Relaxed structures: Zr3Se2

Hydrostatic pressure was applied to Zr3Se2. The atoms and the lattice relaxed at each pressure.

Zr3Se2 (I4/mmm), relaxed in r2SCAN+D3(BJ):
{"group": "I4/mmm", "cell": {"a": 3.619, "c": 16.379}, "sites": [["Se", "4e", 0, 0, 0.1723], ["Zr", "2a", 0, 0, 0], ["Zr", "4e", 0, 0, 0.386]]}

Zr3Se2 (I4/mmm), relaxed in rVV10:
{"group": "I4/mmm", "cell": {"a": 3.654, "c": 16.867}, "sites": [["Se", "4e", 0, 0, 0.1706], ["Zr", "2a", 0, 0, 0], ["Zr", "4e", 0, 0, 0.3895]]}

Zr3Se2 (I4/mmm), relaxed in r2SCAN+D3(BJ)-ATM:
{"group": "I4/mmm", "cell": {"a": 3.621, "c": 16.539}, "sites": [["Se", "4e", 0, 0, 0.171], ["Zr", "2a", 0, 0, 0], ["Zr", "4e", 0, 0, 0.387]]}

Zr3Se2 (I4/mmm), relaxed in HSE06+D3(BJ):
{"group": "I4/mmm", "cell": {"a": 3.579, "c": 15.609}, "sites": [["Se", "4e", 0, 0, 0.1779], ["Zr", "2a", 0, 0, 0], ["Zr", "4e", 0, 0, 0.3816]]}

Zr3Se2 (I4/mmm), at 1.5 GPa, relaxed in r2SCAN+D3(BJ):
{"group": "I4/mmm", "cell": {"a": 3.61, "c": 16.085}, "sites": [["Se", "4e", 0, 0, 0.1746], ["Zr", "2a", 0, 0, 0], ["Zr", "4e", 0, 0, 0.3841]]}

Zr3Se2 (I4/mmm), at 1.5 GPa, relaxed in rVV10:
{"group": "I4/mmm", "cell": {"a": 3.643, "c": 16.523}, "sites": [["Se", "4e", 0, 0, 0.1734], ["Zr", "2a", 0, 0, 0], ["Zr", "4e", 0, 0, 0.3874]]}

Zr3Se2 (I4/mmm), at 1.5 GPa, relaxed in r2SCAN+D3(BJ)-ATM:
{"group": "I4/mmm", "cell": {"a": 3.613, "c": 16.195}, "sites": [["Se", "4e", 0, 0, 0.1737], ["Zr", "2a", 0, 0, 0], ["Zr", "4e", 0, 0, 0.3847]]}

Zr3Se2 (I4/mmm), at 1.5 GPa, relaxed in HSE06+D3(BJ):
{"group": "I4/mmm", "cell": {"a": 3.569, "c": 15.474}, "sites": [["Se", "4e", 0, 0, 0.1788], ["Zr", "2a", 0, 0, 0], ["Zr", "4e", 0, 0, 0.381]]}

Zr3Se2 (I4/mmm), at 3 GPa, relaxed in r2SCAN+D3(BJ):
{"group": "I4/mmm", "cell": {"a": 3.602, "c": 15.875}, "sites": [["Se", "4e", 0, 0, 0.1761], ["Zr", "2a", 0, 0, 0], ["Zr", "4e", 0, 0, 0.3828]]}

Zr3Se2 (I4/mmm), at 3 GPa, relaxed in rVV10:
{"group": "I4/mmm", "cell": {"a": 3.633, "c": 16.274}, "sites": [["Se", "4e", 0, 0, 0.1752], ["Zr", "2a", 0, 0, 0], ["Zr", "4e", 0, 0, 0.386]]}

Zr3Se2 (I4/mmm), at 3 GPa, relaxed in r2SCAN+D3(BJ)-ATM:
{"group": "I4/mmm", "cell": {"a": 3.605, "c": 15.96}, "sites": [["Se", "4e", 0, 0, 0.1755], ["Zr", "2a", 0, 0, 0], ["Zr", "4e", 0, 0, 0.3833]]}

Zr3Se2 (I4/mmm), at 3 GPa, relaxed in HSE06+D3(BJ):
{"group": "I4/mmm", "cell": {"a": 3.56, "c": 15.355}, "sites": [["Se", "4e", 0, 0, 0.1795], ["Zr", "2a", 0, 0, 0], ["Zr", "4e", 0, 0, 0.3806]]}

Zr3Se2 (I4/mmm), at 4.5 GPa, relaxed in r2SCAN+D3(BJ):
{"group": "I4/mmm", "cell": {"a": 3.593, "c": 15.708}, "sites": [["Se", "4e", 0, 0, 0.1773], ["Zr", "2a", 0, 0, 0], ["Zr", "4e", 0, 0, 0.3819]]}

Zr3Se2 (I4/mmm), at 4.5 GPa, relaxed in rVV10:
{"group": "I4/mmm", "cell": {"a": 3.623, "c": 16.078}, "sites": [["Se", "4e", 0, 0, 0.1766], ["Zr", "2a", 0, 0, 0], ["Zr", "4e", 0, 0, 0.3849]]}

Zr3Se2 (I4/mmm), at 4.5 GPa, relaxed in r2SCAN+D3(BJ)-ATM:
{"group": "I4/mmm", "cell": {"a": 3.596, "c": 15.775}, "sites": [["Se", "4e", 0, 0, 0.1768], ["Zr", "2a", 0, 0, 0], ["Zr", "4e", 0, 0, 0.3822]]}

Zr3Se2 (I4/mmm), at 4.5 GPa, relaxed in HSE06+D3(BJ):
{"group": "I4/mmm", "cell": {"a": 3.55, "c": 15.253}, "sites": [["Se", "4e", 0, 0, 0.1801], ["Zr", "2a", 0, 0, 0], ["Zr", "4e", 0, 0, 0.3802]]}
